Relaxed surfaces of OsIr3Al4 (P4/mmm)

Miller indices refer to the conventional cell with roughly a = 6.0 Å, c = 3.0 Å. A slab's termination, or an adsorbate's site, needn't be the most stable one. Unless it was free, the lattice is the bulk crystal's, which may come from another functional.

A (110) slab (12 Al, 9 Ir and 3 Os atoms), relaxed in r2SCAN with the first 8 atoms held:
24
Lattice="2.996 0 0 0 8.4575 0 0 0 24.9904" pbc="T T F"
Al 1.498 4.229 11.419
Al 1.498 0 11.496
Ir 0 2.114 11.457
Ir 0 6.343 11.457
Os 0 0 13.572
Al 1.498 2.076 13.572
Ir 0 4.229 13.572
Al 1.498 6.382 13.572
Al 1.498 0 7.172
Al 1.498 4.229 7.187
Ir 0 2.091 7.297
Ir 0 6.366 7.297
Al 1.498 2.142 9.319
Al 1.498 6.316 9.319
Ir 0 0 9.403
Os 0 4.229 9.362
Al 1.498 0 15.664
Ir 0 2.144 15.653
Al 1.498 4.229 15.726
Ir 0 6.313 15.653
Ir 0 0 17.683
Os 0 4.229 17.784
Al 1.498 2.102 17.883
Al 1.498 6.356 17.883

A (201) slab (20 Al, 15 Ir and 5 Os atoms), relaxed in r2SCAN:
40
Lattice="5.9804 0 0 0 8.4657 0 0 0 22.8842" pbc="T T F"
Al 1.51 0.017 7.139
Al 4.47 0.017 7.139
Al 1.488 4.251 7.145
Al 4.493 4.251 7.145
Os 0 2.115 7.239
Ir 2.99 2.13 7.278
Ir 0 6.389 7.285
Ir 2.99 6.368 7.333
Al 1.487 2.136 9.294
Al 4.494 2.136 9.294
Os 0 4.218 9.326
Al 1.464 6.347 9.33
Al 4.516 6.347 9.33
Ir 0 0.034 9.357
Ir 2.99 0.016 9.387
Ir 2.99 4.238 9.367
Ir 0 2.129 11.442
Ir 2.99 2.129 11.442
Al 1.464 4.258 11.417
Al 4.516 4.258 11.417
Os 0 6.362 11.442
Ir 2.99 6.362 11.442
Al 1.464 -0.001 11.467
Al 4.516 -0.001 11.467
Ir 2.99 0.019 13.517
Ir 0 4.223 13.527
Ir 2.99 4.241 13.497
Os 0 0.039 13.558
Al 1.487 2.121 13.59
Al 4.494 2.121 13.59
Al 1.464 6.376 13.554
Al 4.516 6.376 13.554
Os 0 2.143 15.645
Ir 2.99 2.127 15.606
Ir 0 6.334 15.599
Ir 2.99 6.355 15.552
Al 1.488 0.006 15.739
Al 4.493 0.006 15.739
Al 1.51 4.241 15.745
Al 4.47 4.241 15.745

A (100) slab (24 Al, 18 Ir and 6 Os atoms), relaxed in r2SCAN:
48
Lattice="5.9919 0 0 0 5.9804 0 0 0 32.3211" pbc="T T F"
Ir 0 0 7.347
Ir 0 2.99 7.402
Al 1.477 1.462 8.69
Al 4.515 1.462 8.69
Al 1.477 4.519 8.69
Al 4.515 4.519 8.69
Os 2.996 0 10.096
Ir 2.996 2.99 10.117
Os 0 0 10.234
Ir 0 2.99 10.233
Al 1.513 1.475 11.637
Al 4.479 1.475 11.637
Al 1.513 4.505 11.637
Al 4.479 4.505 11.637
Ir 0 0 13.17
Ir 2.996 0 13.158
Ir 0 2.99 13.169
Ir 2.996 2.99 13.185
Al 1.49 1.467 14.69
Al 4.502 1.467 14.69
Al 1.49 4.513 14.69
Al 4.502 4.513 14.69
Os 0 0 16.169
Os 2.996 0 16.152
Ir 0 2.99 16.154
Ir 2.996 2.99 16.167
Al 1.506 1.467 17.631
Al 4.486 1.467 17.631
Al 1.506 4.513 17.631
Al 4.486 4.513 17.631
Ir 0 2.99 19.136
Ir 0 0 19.163
Ir 2.996 0 19.151
Ir 2.996 2.99 19.153
Al 1.483 1.475 20.684
Al 4.509 1.475 20.684
Al 1.483 4.505 20.684
Al 4.509 4.505 20.684
Os 2.996 0 22.087
Ir 2.996 2.99 22.088
Os 0 0 22.225
Ir 0 2.99 22.205
Al 1.519 1.462 23.631
Al 4.473 1.462 23.631
Al 1.519 4.519 23.631
Al 4.473 4.519 23.631
Ir 2.996 2.99 24.919
Ir 2.996 0 24.974

A (101) slab (16 Al, 12 Ir and 4 Os atoms), relaxed in r2SCAN with the first 12 atoms held:
32
Lattice="5.9804 0 0 0 6.6888 0 0 0 25.0946" pbc="T T F"
Al 1.468 2.042 11.184
Al 4.512 2.042 11.184
Os 0 4.026 11.865
Ir 2.99 4.026 11.865
Al 1.468 6.009 12.547
Al 4.512 6.009 12.547
Ir 0 1.352 13.205
Ir 2.99 1.352 13.205
Al 1.468 3.384 13.862
Al 4.512 3.384 13.862
Os 0 5.368 14.544
Ir 2.99 5.368 14.544
Al 1.523 3.553 7.386
Ir 3.059 5.39 8.03
Ir 5.911 5.373 8.012
Al 1.493 0.645 8.457
Al 4.474 0.744 8.471
Os 5.968 2.662 9.129
Ir 2.995 2.635 9.194
Al 4.489 4.641 9.888
Al 1.484 4.696 9.885
Ir 0.002 0.035 10.563
Ir 2.988 0.03 10.592
Al 4.501 0.644 15.223
Al 1.487 0.748 15.162
Ir 3.012 2.741 15.868
Ir 5.95 2.707 15.902
Al 1.475 4.594 16.573
Al 4.526 4.803 16.653
Ir 2.829 0.014 17.089
Os 0.183 0.069 17.14
Al 4.443 1.802 17.688
